Relaxed structures from a DFT study of an adlayer of atomic I on Al-terminated RuAl(100)

They can include metastable forms and reference structures, such as a clean host or a free molecule. Learned potentials proposed many of the starting structures, and made any amorphous part.

A slab (Al48I6Ru36), relaxed in rev-vdW-DF2 with the first 48 atoms held:
90
Lattice="10.7907 0 0 -4.1503 9.9606 0 0 0 25" pbc="T T F"
Al 0 0 6
Al 4.15 0.83 6
Al 8.3 1.66 6
Al 1.66 2.49 6
Al 5.81 3.32 6
Al -0.83 4.15 6
Al 3.32 4.98 6
Al 7.471 5.81 6
Al 0.83 6.64 6
Al 4.98 7.471 6
Al -1.66 8.3 6
Al 2.49 9.131 6
Ru 2.075 0.415 7.496
Ru 6.225 1.245 7.496
Ru -0.415 2.075 7.496
Ru 3.735 2.905 7.496
Ru 7.886 3.735 7.496
Ru 1.245 4.565 7.496
Ru 5.395 5.395 7.496
Ru -1.245 6.225 7.496
Ru 2.905 7.056 7.496
Ru 7.055 7.886 7.496
Ru 0.415 8.716 7.496
Ru 4.565 9.546 7.496
Al 0 0 8.993
Al 4.15 0.83 8.993
Al 8.3 1.66 8.993
Al 1.66 2.49 8.993
Al 5.81 3.32 8.993
Al -0.83 4.15 8.993
Al 3.32 4.98 8.993
Al 7.471 5.81 8.993
Al 0.83 6.64 8.993
Al 4.98 7.471 8.993
Al -1.66 8.3 8.993
Al 2.49 9.131 8.993
Ru 2.075 0.415 10.489
Ru 6.225 1.245 10.489
Ru -0.415 2.075 10.489
Ru 3.735 2.905 10.489
Ru 7.886 3.735 10.489
Ru 1.245 4.565 10.489
Ru 5.395 5.395 10.489
Ru -1.245 6.225 10.489
Ru 2.905 7.056 10.489
Ru 7.055 7.886 10.489
Ru 0.415 8.716 10.489
Ru 4.565 9.546 10.489
Al 4.987 7.471 11.942
Al 0.01 0.003 11.976
Al 4.156 0.83 12.009
Al 8.261 1.688 12.006
Al 1.664 2.483 11.987
Al 5.832 3.289 12.017
Al -0.849 4.154 11.997
Al 3.335 4.959 11.969
Al 7.509 5.792 11.994
Al 0.827 6.656 11.97
Al -1.665 8.308 11.987
Al 2.453 9.15 11.992
Ru -0.421 2.077 13.473
Ru 3.721 2.885 13.52
Ru 1.27 4.596 13.497
Ru 5.435 5.399 13.463
Ru -1.202 6.224 13.523
Ru 2.917 7.034 13.47
Ru 7.054 7.895 13.492
Ru 0.376 8.725 13.524
Ru 4.532 9.543 13.455
Ru 2.055 0.414 13.578
Ru 6.211 1.232 13.651
Ru 7.89 3.741 13.655
Al 4.984 7.474 14.735
Al 10.738 0.012 14.875
Al 8.337 1.621 14.919
Al 1.625 2.522 14.897
Al 5.767 3.347 14.932
Al -0.781 4.139 14.914
Al 3.379 4.959 14.86
Al 7.519 5.857 14.914
Al 0.862 6.683 14.895
Al -1.684 8.271 14.924
Al 2.451 9.073 14.899
Al 4.114 0.828 15.012
I 9.417 0.352 17.294
I 0.472 3.731 17.302
I 4.714 4.538 17.283
I -2.547 7 17.321
I 1.885 7.703 17.284
I 3.514 0.782 17.552

A slab (Al48I6Ru36), relaxed in rev-vdW-DF2 with the first 48 atoms held:
90
Lattice="10.7907 0 0 -4.1503 9.9606 0 0 0 25" pbc="T T F"
Al 0 0 6
Al 4.15 0.83 6
Al 8.3 1.66 6
Al 1.66 2.49 6
Al 5.81 3.32 6
Al -0.83 4.15 6
Al 3.32 4.98 6
Al 7.471 5.81 6
Al 0.83 6.64 6
Al 4.98 7.471 6
Al -1.66 8.3 6
Al 2.49 9.131 6
Ru 2.075 0.415 7.496
Ru 6.225 1.245 7.496
Ru -0.415 2.075 7.496
Ru 3.735 2.905 7.496
Ru 7.886 3.735 7.496
Ru 1.245 4.565 7.496
Ru 5.395 5.395 7.496
Ru -1.245 6.225 7.496
Ru 2.905 7.056 7.496
Ru 7.055 7.886 7.496
Ru 0.415 8.716 7.496
Ru 4.565 9.546 7.496
Al 0 0 8.993
Al 4.15 0.83 8.993
Al 8.3 1.66 8.993
Al 1.66 2.49 8.993
Al 5.81 3.32 8.993
Al -0.83 4.15 8.993
Al 3.32 4.98 8.993
Al 7.471 5.81 8.993
Al 0.83 6.64 8.993
Al 4.98 7.471 8.993
Al -1.66 8.3 8.993
Al 2.49 9.131 8.993
Ru 2.075 0.415 10.489
Ru 6.225 1.245 10.489
Ru -0.415 2.075 10.489
Ru 3.735 2.905 10.489
Ru 7.886 3.735 10.489
Ru 1.245 4.565 10.489
Ru 5.395 5.395 10.489
Ru -1.245 6.225 10.489
Ru 2.905 7.056 10.489
Ru 7.055 7.886 10.489
Ru 0.415 8.716 10.489
Ru 4.565 9.546 10.489
Al 10.753 0.028 12.003
Al 4.146 0.843 11.969
Al 8.323 1.637 12.019
Al 1.637 2.51 12.011
Al 5.834 3.303 11.97
Al -0.793 4.139 12.016
Al 3.305 4.982 11.971
Al 7.493 5.805 11.958
Al 0.819 6.634 11.987
Al 4.955 7.486 11.98
Al -1.664 8.286 11.971
Al 2.506 9.13 11.989
Ru 2.068 0.409 13.468
Ru 6.203 1.212 13.503
Ru 3.764 2.942 13.493
Ru 7.923 3.732 13.495
Ru 5.407 5.369 13.474
Ru -1.221 6.238 13.546
Ru 2.885 7.051 13.478
Ru 7.017 7.877 13.455
Ru 0.383 8.742 13.503
Ru -0.412 2.078 13.645
Ru 1.271 4.583 13.591
Ru 4.558 9.53 13.647
Al 7.486 5.809 14.752
Al 4.096 0.88 14.871
Al 8.257 1.673 14.939
Al 1.704 2.48 14.916
Al 5.873 3.279 14.867
Al 3.348 5.02 14.903
Al 0.842 6.683 14.927
Al 4.942 7.413 14.889
Al -1.721 8.305 14.866
Al 2.457 9.098 14.91
Al -4.111 9.925 14.919
Al -0.801 4.179 15.005
I 2.973 2.002 17.293
I 6.992 2.38 17.306
I 4.483 5.989 17.282
I 1.381 8.296 17.292
I -3.05 8.642 17.288
I -0.512 4.604 17.563

A slab (Al48I7Ru36), relaxed in rev-vdW-DF2 with the first 48 atoms held:
91
Lattice="10.7907 0 0 -4.1503 9.9606 0 0 0 25" pbc="T T F"
Al 0 0 6
Al 4.15 0.83 6
Al 8.3 1.66 6
Al 1.66 2.49 6
Al 5.81 3.32 6
Al -0.83 4.15 6
Al 3.32 4.98 6
Al 7.471 5.81 6
Al 0.83 6.64 6
Al 4.98 7.471 6
Al -1.66 8.3 6
Al 2.49 9.131 6
Ru 2.075 0.415 7.496
Ru 6.225 1.245 7.496
Ru -0.415 2.075 7.496
Ru 3.735 2.905 7.496
Ru 7.886 3.735 7.496
Ru 1.245 4.565 7.496
Ru 5.395 5.395 7.496
Ru -1.245 6.225 7.496
Ru 2.905 7.056 7.496
Ru 7.055 7.886 7.496
Ru 0.415 8.716 7.496
Ru 4.565 9.546 7.496
Al 0 0 8.993
Al 4.15 0.83 8.993
Al 8.3 1.66 8.993
Al 1.66 2.49 8.993
Al 5.81 3.32 8.993
Al -0.83 4.15 8.993
Al 3.32 4.98 8.993
Al 7.471 5.81 8.993
Al 0.83 6.64 8.993
Al 4.98 7.471 8.993
Al -1.66 8.3 8.993
Al 2.49 9.131 8.993
Ru 2.075 0.415 10.489
Ru 6.225 1.245 10.489
Ru -0.415 2.075 10.489
Ru 3.735 2.905 10.489
Ru 7.886 3.735 10.489
Ru 1.245 4.565 10.489
Ru 5.395 5.395 10.489
Ru -1.245 6.225 10.489
Ru 2.905 7.056 10.489
Ru 7.055 7.886 10.489
Ru 0.415 8.716 10.489
Ru 4.565 9.546 10.489
Al 10.783 0.001 11.978
Al 4.126 0.845 11.995
Al 8.283 1.675 11.987
Al 1.664 2.491 12.009
Al 5.806 3.319 12.009
Al -0.813 4.135 11.987
Al 3.345 4.965 11.995
Al 7.478 5.81 11.978
Al 0.849 6.65 11.978
Al 4.986 7.466 11.976
Al -1.666 8.305 11.976
Al 2.471 9.121 11.978
Ru 6.193 1.214 13.525
Ru -0.428 2.046 13.517
Ru 7.899 3.765 13.517
Ru 1.277 4.596 13.525
Ru -1.201 6.21 13.493
Ru 2.948 7.039 13.502
Ru 7.055 7.886 13.476
Ru 0.372 8.732 13.502
Ru 4.521 9.561 13.493
Ru 2.04 0.406 13.554
Ru 3.735 2.905 13.562
Ru 5.431 5.404 13.554
Al 8.262 1.691 14.892
Al 1.634 2.511 14.938
Al 5.836 3.299 14.938
Al -0.792 4.12 14.893
Al 7.516 5.843 14.901
Al 0.878 6.692 14.888
Al 5.009 7.515 14.895
Al -1.689 8.256 14.895
Al 2.442 9.078 14.888
Al 6.594 9.928 14.901
Al 4.101 0.837 14.964
Al 3.37 4.974 14.965
I 7.175 2.346 17.289
I 0.296 3.464 17.289
I -2.272 6.694 17.28
I 1.66 7.885 17.272
I 5.591 9.076 17.28
I 3.296 0.854 17.456
I 4.175 4.955 17.457

A slab (Al48I7Ru36), relaxed in rev-vdW-DF2 with the first 48 atoms held:
91
Lattice="10.7907 0 0 -4.1503 9.9606 0 0 0 25" pbc="T T F"
Al 0 0 6
Al 4.15 0.83 6
Al 8.3 1.66 6
Al 1.66 2.49 6
Al 5.81 3.32 6
Al -0.83 4.15 6
Al 3.32 4.98 6
Al 7.471 5.81 6
Al 0.83 6.64 6
Al 4.98 7.471 6
Al -1.66 8.3 6
Al 2.49 9.131 6
Ru 2.075 0.415 7.496
Ru 6.225 1.245 7.496
Ru -0.415 2.075 7.496
Ru 3.735 2.905 7.496
Ru 7.886 3.735 7.496
Ru 1.245 4.565 7.496
Ru 5.395 5.395 7.496
Ru -1.245 6.225 7.496
Ru 2.905 7.056 7.496
Ru 7.055 7.886 7.496
Ru 0.415 8.716 7.496
Ru 4.565 9.546 7.496
Al 0 0 8.993
Al 4.15 0.83 8.993
Al 8.3 1.66 8.993
Al 1.66 2.49 8.993
Al 5.81 3.32 8.993
Al -0.83 4.15 8.993
Al 3.32 4.98 8.993
Al 7.471 5.81 8.993
Al 0.83 6.64 8.993
Al 4.98 7.471 8.993
Al -1.66 8.3 8.993
Al 2.49 9.131 8.993
Ru 2.075 0.415 10.489
Ru 6.225 1.245 10.489
Ru -0.415 2.075 10.489
Ru 3.735 2.905 10.489
Ru 7.886 3.735 10.489
Ru 1.245 4.565 10.489
Ru 5.395 5.395 10.489
Ru -1.245 6.225 10.489
Ru 2.905 7.056 10.489
Ru 7.055 7.886 10.489
Ru 0.415 8.716 10.489
Ru 4.565 9.546 10.489
Al 10.773 0.015 11.987
Al 4.154 0.832 12.009
Al 8.297 1.659 12.009
Al 1.678 2.475 11.988
Al 5.835 3.305 11.995
Al -0.823 4.15 11.978
Al 3.339 4.99 11.978
Al 7.476 5.806 11.976
Al 0.824 6.644 11.976
Al 4.961 7.46 11.978
Al -1.667 8.301 11.977
Al 2.465 9.146 11.995
Ru 2.062 0.385 13.517
Ru -0.402 2.105 13.517
Ru 3.768 2.936 13.525
Ru 1.289 4.549 13.494
Ru 5.438 5.378 13.502
Ru -1.246 6.226 13.476
Ru 2.862 7.072 13.502
Ru 7.011 7.901 13.493
Ru 4.533 9.515 13.526
Ru 6.226 1.245 13.561
Ru 7.921 3.744 13.554
Ru 0.38 8.707 13.554
Al 10.752 0.03 14.892
Al 4.125 0.851 14.938
Al 8.327 1.639 14.939
Al 1.698 2.46 14.893
Al -0.785 4.183 14.901
Al 3.368 5.033 14.888
Al 7.499 5.855 14.894
Al 0.801 6.596 14.895
Al 4.933 7.418 14.888
Al -1.706 8.268 14.902
Al 5.861 3.313 14.966
Al 2.44 9.137 14.966
I 9.669 0.686 17.29
I 2.79 1.802 17.288
I 0.223 5.036 17.279
I 4.155 6.224 17.272
I -2.701 7.424 17.283
I 6.67 3.296 17.457
I 1.643 9.154 17.459

A slab (Al48I7Ru36), relaxed in rev-vdW-DF2 with the first 48 atoms held:
91
Lattice="10.7907 0 0 -4.1503 9.9606 0 0 0 25" pbc="T T F"
Al 0 0 6
Al 4.15 0.83 6
Al 8.3 1.66 6
Al 1.66 2.49 6
Al 5.81 3.32 6
Al -0.83 4.15 6
Al 3.32 4.98 6
Al 7.471 5.81 6
Al 0.83 6.64 6
Al 4.98 7.471 6
Al -1.66 8.3 6
Al 2.49 9.131 6
Ru 2.075 0.415 7.496
Ru 6.225 1.245 7.496
Ru -0.415 2.075 7.496
Ru 3.735 2.905 7.496
Ru 7.886 3.735 7.496
Ru 1.245 4.565 7.496
Ru 5.395 5.395 7.496
Ru -1.245 6.225 7.496
Ru 2.905 7.056 7.496
Ru 7.055 7.886 7.496
Ru 0.415 8.716 7.496
Ru 4.565 9.546 7.496
Al 0 0 8.993
Al 4.15 0.83 8.993
Al 8.3 1.66 8.993
Al 1.66 2.49 8.993
Al 5.81 3.32 8.993
Al -0.83 4.15 8.993
Al 3.32 4.98 8.993
Al 7.471 5.81 8.993
Al 0.83 6.64 8.993
Al 4.98 7.471 8.993
Al -1.66 8.3 8.993
Al 2.49 9.131 8.993
Ru 2.075 0.415 10.489
Ru 6.225 1.245 10.489
Ru -0.415 2.075 10.489
Ru 3.735 2.905 10.489
Ru 7.886 3.735 10.489
Ru 1.245 4.565 10.489
Ru 5.395 5.395 10.489
Ru -1.245 6.225 10.489
Ru 2.905 7.056 10.489
Ru 7.055 7.886 10.489
Ru 0.415 8.716 10.489
Ru 4.565 9.546 10.489
Al 4.128 0.848 11.995
Al 8.298 1.638 11.979
Al 1.661 2.486 12.009
Al 5.804 3.324 11.976
Al -0.809 4.141 11.987
Al 3.317 4.987 11.977
Al 7.474 5.804 11.977
Al 0.809 6.652 11.989
Al 4.987 7.466 11.976
Al -1.661 8.305 12.009
Al 2.492 9.153 11.978
Al -4.126 9.944 11.995
Ru 6.194 1.278 13.502
Ru -0.431 2.034 13.524
Ru 7.917 3.7 13.493
Ru 1.267 4.59 13.516
Ru 5.396 5.395 13.475
Ru -1.267 6.203 13.518
Ru 2.874 7.091 13.493
Ru 0.43 8.758 13.526
Ru 4.598 9.512 13.501
Ru 2.076 0.416 13.562
Ru 3.73 2.941 13.554
Ru 7.061 7.849 13.555
Al 8.271 1.595 14.89
Al 1.63 2.507 14.938
Al 5.84 3.364 14.895
Al -0.788 4.128 14.891
Al 3.334 5.034 14.9
Al 7.458 5.754 14.902
Al 0.789 6.665 14.895
Al 4.949 7.425 14.896
Al -1.631 8.286 14.94
Al 2.519 9.193 14.887
Al 4.125 0.874 14.97
Al -4.125 9.918 14.963
I 7.469 0.405 17.272
I 0.239 3.375 17.287
I 7.059 4.501 17.28
I 3.729 6.279 17.281
I -0.233 7.417 17.29
I 3.801 1.61 17.461
I -3.797 9.184 17.455

A slab (Al48I8Ru36), relaxed in rev-vdW-DF2 with the first 48 atoms held:
92
Lattice="10.7907 0 0 -4.1503 9.9606 0 0 0 25" pbc="T T F"
Al 0 0 6
Al 4.15 0.83 6
Al 8.3 1.66 6
Al 1.66 2.49 6
Al 5.81 3.32 6
Al -0.83 4.15 6
Al 3.32 4.98 6
Al 7.471 5.81 6
Al 0.83 6.64 6
Al 4.98 7.471 6
Al -1.66 8.3 6
Al 2.49 9.131 6
Ru 2.075 0.415 7.496
Ru 6.225 1.245 7.496
Ru -0.415 2.075 7.496
Ru 3.735 2.905 7.496
Ru 7.886 3.735 7.496
Ru 1.245 4.565 7.496
Ru 5.395 5.395 7.496
Ru -1.245 6.225 7.496
Ru 2.905 7.056 7.496
Ru 7.055 7.886 7.496
Ru 0.415 8.716 7.496
Ru 4.565 9.546 7.496
Al 0 0 8.993
Al 4.15 0.83 8.993
Al 8.3 1.66 8.993
Al 1.66 2.49 8.993
Al 5.81 3.32 8.993
Al -0.83 4.15 8.993
Al 3.32 4.98 8.993
Al 7.471 5.81 8.993
Al 0.83 6.64 8.993
Al 4.98 7.471 8.993
Al -1.66 8.3 8.993
Al 2.49 9.131 8.993
Ru 2.075 0.415 10.489
Ru 6.225 1.245 10.489
Ru -0.415 2.075 10.489
Ru 3.735 2.905 10.489
Ru 7.886 3.735 10.489
Ru 1.245 4.565 10.489
Ru 5.395 5.395 10.489
Ru -1.245 6.225 10.489
Ru 2.905 7.056 10.489
Ru 7.055 7.886 10.489
Ru 0.415 8.716 10.489
Ru 4.565 9.546 10.489
Al 10.772 0.013 11.976
Al 4.16 0.823 12.003
Al 8.29 1.667 12.002
Al 1.678 2.478 11.976
Al 5.839 3.301 11.986
Al -0.859 4.169 11.986
Al 3.301 4.993 11.976
Al 7.481 5.804 12.003
Al 0.82 6.648 12.002
Al 5 7.457 11.976
Al -1.632 8.282 11.986
Al 2.462 9.149 11.986
Ru 2.062 0.376 13.488
Ru -0.403 2.115 13.488
Ru 3.767 2.932 13.487
Ru 1.213 4.539 13.487
Ru 5.383 5.355 13.488
Ru 2.918 7.095 13.487
Ru 7.088 7.913 13.487
Ru 4.533 9.519 13.487
Ru 6.225 1.244 13.567
Ru 7.886 3.735 13.567
Ru -1.245 6.226 13.567
Ru 0.416 8.716 13.567
Al 10.756 0.022 14.863
Al 4.1 0.863 14.922
Al 8.348 1.627 14.922
Al 1.694 2.469 14.863
Al 3.286 5.002 14.863
Al 7.422 5.843 14.922
Al 0.879 6.608 14.922
Al 5.015 7.448 14.863
Al 5.838 3.301 15.008
Al -0.857 4.169 15.008
Al -1.632 8.283 15.008
Al 2.464 9.148 15.008
I 9.758 0.687 17.22
I 2.69 1.803 17.22
I 2.288 5.668 17.22
I 6.011 6.782 17.22
I 6.096 3.128 17.568
I -1.117 4.341 17.569
I -1.374 8.11 17.569
I 2.203 9.322 17.569

A slab (Al48I8Ru36), relaxed in rev-vdW-DF2 with the first 48 atoms held:
92
Lattice="10.7907 0 0 -4.1503 9.9606 0 0 0 25" pbc="T T F"
Al 0 0 6
Al 4.15 0.83 6
Al 8.3 1.66 6
Al 1.66 2.49 6
Al 5.81 3.32 6
Al -0.83 4.15 6
Al 3.32 4.98 6
Al 7.471 5.81 6
Al 0.83 6.64 6
Al 4.98 7.471 6
Al -1.66 8.3 6
Al 2.49 9.131 6
Ru 2.075 0.415 7.496
Ru 6.225 1.245 7.496
Ru -0.415 2.075 7.496
Ru 3.735 2.905 7.496
Ru 7.886 3.735 7.496
Ru 1.245 4.565 7.496
Ru 5.395 5.395 7.496
Ru -1.245 6.225 7.496
Ru 2.905 7.056 7.496
Ru 7.055 7.886 7.496
Ru 0.415 8.716 7.496
Ru 4.565 9.546 7.496
Al 0 0 8.993
Al 4.15 0.83 8.993
Al 8.3 1.66 8.993
Al 1.66 2.49 8.993
Al 5.81 3.32 8.993
Al -0.83 4.15 8.993
Al 3.32 4.98 8.993
Al 7.471 5.81 8.993
Al 0.83 6.64 8.993
Al 4.98 7.471 8.993
Al -1.66 8.3 8.993
Al 2.49 9.131 8.993
Ru 2.075 0.415 10.489
Ru 6.225 1.245 10.489
Ru -0.415 2.075 10.489
Ru 3.735 2.905 10.489
Ru 7.886 3.735 10.489
Ru 1.245 4.565 10.489
Ru 5.395 5.395 10.489
Ru -1.245 6.225 10.489
Ru 2.905 7.056 10.489
Ru 7.055 7.886 10.489
Ru 0.415 8.716 10.489
Ru 4.565 9.546 10.489
Al 0 0 11.982
Al 4.116 0.853 11.995
Al 8.285 1.642 11.987
Al 1.666 2.486 12.006
Al 5.799 3.299 11.987
Al -0.807 4.135 11.968
Al 3.32 4.981 11.982
Al 7.448 5.825 11.968
Al 0.841 6.662 11.987
Al 4.974 7.474 12.006
Al -1.645 8.319 11.987
Al 2.524 9.108 11.995
Ru 6.196 1.201 13.499
Ru -0.437 2.046 13.5
Ru 7.899 3.755 13.464
Ru 1.264 4.597 13.5
Ru 5.377 5.363 13.5
Ru -1.258 6.206 13.464
Ru 7.078 7.915 13.5
Ru 0.445 8.759 13.499
Ru 2.05 0.412 13.563
Ru 3.728 2.93 13.563
Ru 2.912 7.031 13.564
Ru 4.59 9.549 13.564
Al -0.808 4.136 14.842
Al 7.449 5.825 14.842
Al 8.244 1.679 14.893
Al 1.626 2.513 14.919
Al 5.849 3.275 14.893
Al 0.79 6.686 14.893
Al 5.016 7.447 14.918
Al -1.603 8.282 14.893
Al -0.001 -0.001 15.03
Al 4.114 0.854 14.98
Al 3.321 4.981 15.03
Al 2.526 9.107 14.983
I 7.206 2.718 17.225
I 0.179 3.477 17.196
I 6.46 6.484 17.195
I -0.568 7.244 17.225
I 3.706 1.126 17.501
I 2.921 8.843 17.508
I 10.787 0 17.647
I 3.319 4.984 17.647

A slab (Al48I8Ru36), relaxed in rev-vdW-DF2 with the first 48 atoms held:
92
Lattice="10.7907 0 0 -4.1503 9.9606 0 0 0 25" pbc="T T F"
Al 0 0 6
Al 4.15 0.83 6
Al 8.3 1.66 6
Al 1.66 2.49 6
Al 5.81 3.32 6
Al -0.83 4.15 6
Al 3.32 4.98 6
Al 7.471 5.81 6
Al 0.83 6.64 6
Al 4.98 7.471 6
Al -1.66 8.3 6
Al 2.49 9.131 6
Ru 2.075 0.415 7.496
Ru 6.225 1.245 7.496
Ru -0.415 2.075 7.496
Ru 3.735 2.905 7.496
Ru 7.886 3.735 7.496
Ru 1.245 4.565 7.496
Ru 5.395 5.395 7.496
Ru -1.245 6.225 7.496
Ru 2.905 7.056 7.496
Ru 7.055 7.886 7.496
Ru 0.415 8.716 7.496
Ru 4.565 9.546 7.496
Al 0 0 8.993
Al 4.15 0.83 8.993
Al 8.3 1.66 8.993
Al 1.66 2.49 8.993
Al 5.81 3.32 8.993
Al -0.83 4.15 8.993
Al 3.32 4.98 8.993
Al 7.471 5.81 8.993
Al 0.83 6.64 8.993
Al 4.98 7.471 8.993
Al -1.66 8.3 8.993
Al 2.49 9.131 8.993
Ru 2.075 0.415 10.489
Ru 6.225 1.245 10.489
Ru -0.415 2.075 10.489
Ru 3.735 2.905 10.489
Ru 7.886 3.735 10.489
Ru 1.245 4.565 10.489
Ru 5.395 5.395 10.489
Ru -1.245 6.225 10.489
Ru 2.905 7.056 10.489
Ru 7.055 7.886 10.489
Ru 0.415 8.716 10.489
Ru 4.565 9.546 10.489
Al 10.757 0.023 11.994
Al 4.135 0.812 11.986
Al 8.307 1.656 12.006
Al 1.649 2.469 11.987
Al 5.833 3.305 11.968
Al -0.83 4.15 11.982
Al 3.298 4.995 11.968
Al 7.481 5.832 11.986
Al 0.824 6.644 12.006
Al 4.995 7.489 11.987
Al -1.626 8.278 11.994
Al 2.49 9.13 11.982
Ru 2.046 0.371 13.498
Ru 6.203 1.215 13.499
Ru 3.749 2.925 13.464
Ru 7.905 3.767 13.499
Ru 1.226 4.533 13.5
Ru 5.382 5.375 13.464
Ru 2.927 7.085 13.5
Ru 7.085 7.93 13.498
Ru -0.421 2.099 13.563
Ru -1.24 6.201 13.563
Ru 0.44 8.72 13.563
Ru 4.541 9.541 13.563
Al 5.833 3.305 14.842
Al 3.297 4.995 14.843
Al 4.093 0.85 14.893
Al 8.266 1.683 14.917
Al 1.7 2.445 14.893
Al 7.43 5.856 14.893
Al 0.864 6.618 14.916
Al 5.037 7.451 14.893
Al 10.755 0.024 14.982
Al -0.83 4.15 15.03
Al -1.624 8.276 14.981
Al 2.49 9.131 15.03
I 3.057 1.889 17.224
I 6.823 2.646 17.195
I 2.305 5.657 17.196
I 6.072 6.412 17.224
I 10.354 0.291 17.503
I -1.223 8.009 17.502
I -0.83 4.149 17.646
I 2.49 9.132 17.646

A slab (Al48I8Ru36), relaxed in rev-vdW-DF2 with the first 48 atoms held:
92
Lattice="10.7907 0 0 -4.1503 9.9606 0 0 0 25" pbc="T T F"
Al 0 0 6
Al 4.15 0.83 6
Al 8.3 1.66 6
Al 1.66 2.49 6
Al 5.81 3.32 6
Al -0.83 4.15 6
Al 3.32 4.98 6
Al 7.471 5.81 6
Al 0.83 6.64 6
Al 4.98 7.471 6
Al -1.66 8.3 6
Al 2.49 9.131 6
Ru 2.075 0.415 7.496
Ru 6.225 1.245 7.496
Ru -0.415 2.075 7.496
Ru 3.735 2.905 7.496
Ru 7.886 3.735 7.496
Ru 1.245 4.565 7.496
Ru 5.395 5.395 7.496
Ru -1.245 6.225 7.496
Ru 2.905 7.056 7.496
Ru 7.055 7.886 7.496
Ru 0.415 8.716 7.496
Ru 4.565 9.546 7.496
Al 0 0 8.993
Al 4.15 0.83 8.993
Al 8.3 1.66 8.993
Al 1.66 2.49 8.993
Al 5.81 3.32 8.993
Al -0.83 4.15 8.993
Al 3.32 4.98 8.993
Al 7.471 5.81 8.993
Al 0.83 6.64 8.993
Al 4.98 7.471 8.993
Al -1.66 8.3 8.993
Al 2.49 9.131 8.993
Ru 2.075 0.415 10.489
Ru 6.225 1.245 10.489
Ru -0.415 2.075 10.489
Ru 3.735 2.905 10.489
Ru 7.886 3.735 10.489
Ru 1.245 4.565 10.489
Ru 5.395 5.395 10.489
Ru -1.245 6.225 10.489
Ru 2.905 7.056 10.489
Ru 7.055 7.886 10.489
Ru 0.415 8.716 10.489
Ru 4.565 9.546 10.489
Al 10.762 0.019 11.986
Al 4.131 0.843 11.976
Al 8.311 1.653 12.002
Al 1.649 2.497 12.003
Al 5.829 3.308 11.976
Al -0.802 4.131 11.986
Al 3.292 4.999 11.986
Al 7.452 5.823 11.976
Al 0.841 6.633 12.002
Al 4.97 7.478 12.002
Al -1.642 8.288 11.976
Al 2.518 9.112 11.986
Ru 2.043 0.389 13.487
Ru 6.213 1.206 13.488
Ru 3.747 2.945 13.488
Ru 7.917 3.762 13.488
Ru 5.363 5.369 13.487
Ru -1.258 6.186 13.488
Ru 7.068 7.925 13.488
Ru 0.447 8.742 13.488
Ru -0.415 2.075 13.567
Ru 1.245 4.565 13.567
Ru 2.905 7.056 13.567
Ru 4.565 9.546 13.567
Al 4.117 0.852 14.862
Al 8.252 1.693 14.923
Al 1.709 2.458 14.923
Al 5.844 3.298 14.862
Al 7.437 5.833 14.862
Al 0.781 6.673 14.924
Al 5.029 7.438 14.923
Al -1.626 8.278 14.862
Al 10.763 0.019 15.008
Al -0.803 4.132 15.008
Al 3.292 4.999 15.008
Al 2.517 9.112 15.008
I 3.119 1.517 17.22
I 6.842 2.633 17.219
I 6.439 6.497 17.22
I -0.629 7.613 17.219
I 10.503 0.192 17.569
I -0.545 3.96 17.569
I 3.031 5.173 17.569
I 2.776 8.94 17.569

A slab (Al48I9Ru36), relaxed in rev-vdW-DF2 with the first 48 atoms held:
93
Lattice="10.7907 0 0 -4.1503 9.9606 0 0 0 25" pbc="T T F"
Al 0 0 6
Al 4.15 0.83 6
Al 8.3 1.66 6
Al 1.66 2.49 6
Al 5.81 3.32 6
Al -0.83 4.15 6
Al 3.32 4.98 6
Al 7.471 5.81 6
Al 0.83 6.64 6
Al 4.98 7.471 6
Al -1.66 8.3 6
Al 2.49 9.131 6
Ru 2.075 0.415 7.496
Ru 6.225 1.245 7.496
Ru -0.415 2.075 7.496
Ru 3.735 2.905 7.496
Ru 7.886 3.735 7.496
Ru 1.245 4.565 7.496
Ru 5.395 5.395 7.496
Ru -1.245 6.225 7.496
Ru 2.905 7.056 7.496
Ru 7.055 7.886 7.496
Ru 0.415 8.716 7.496
Ru 4.565 9.546 7.496
Al 0 0 8.993
Al 4.15 0.83 8.993
Al 8.3 1.66 8.993
Al 1.66 2.49 8.993
Al 5.81 3.32 8.993
Al -0.83 4.15 8.993
Al 3.32 4.98 8.993
Al 7.471 5.81 8.993
Al 0.83 6.64 8.993
Al 4.98 7.471 8.993
Al -1.66 8.3 8.993
Al 2.49 9.131 8.993
Ru 2.075 0.415 10.489
Ru 6.225 1.245 10.489
Ru -0.415 2.075 10.489
Ru 3.735 2.905 10.489
Ru 7.886 3.735 10.489
Ru 1.245 4.565 10.489
Ru 5.395 5.395 10.489
Ru -1.245 6.225 10.489
Ru 2.905 7.056 10.489
Ru 7.055 7.886 10.489
Ru 0.415 8.716 10.489
Ru 4.565 9.546 10.489
Al 0.012 0.017 11.98
Al 4.139 0.813 11.98
Al 8.298 1.656 11.996
Al 1.663 2.494 11.996
Al 5.822 3.337 11.98
Al -0.842 4.133 11.98
Al 3.317 4.976 11.996
Al 7.473 5.814 11.996
Al 0.842 6.658 11.98
Al 4.969 7.453 11.98
Al -1.663 8.296 11.996
Al 2.493 9.135 11.996
Ru 2.076 0.415 13.528
Ru 6.185 1.272 13.499
Ru -0.415 2.075 13.528
Ru 3.776 2.878 13.5
Ru 7.886 3.736 13.528
Ru 1.205 4.592 13.5
Ru 5.395 5.395 13.528
Ru -1.205 6.199 13.5
Ru 2.906 7.056 13.528
Ru 7.015 7.912 13.499
Ru 0.414 8.715 13.528
Ru 4.605 9.519 13.5
Al 8.288 1.643 14.876
Al 1.672 2.508 14.874
Al 3.308 4.963 14.875
Al 7.482 5.829 14.875
Al -1.672 8.283 14.875
Al 2.501 9.148 14.875
Al 0.029 0.044 14.987
Al 4.121 0.786 14.988
Al 5.84 3.364 14.987
Al -0.86 4.106 14.987
Al 0.859 6.684 14.987
Al 4.951 7.426 14.987
I 7.468 0.417 17.139
I 2.487 3.736 17.139
I -2.493 7.057 17.139
I 0.254 0.388 17.578
I 3.889 0.446 17.578
I 6.065 3.708 17.578
I -1.091 3.765 17.578
I 1.085 7.027 17.578
I 4.72 7.084 17.577
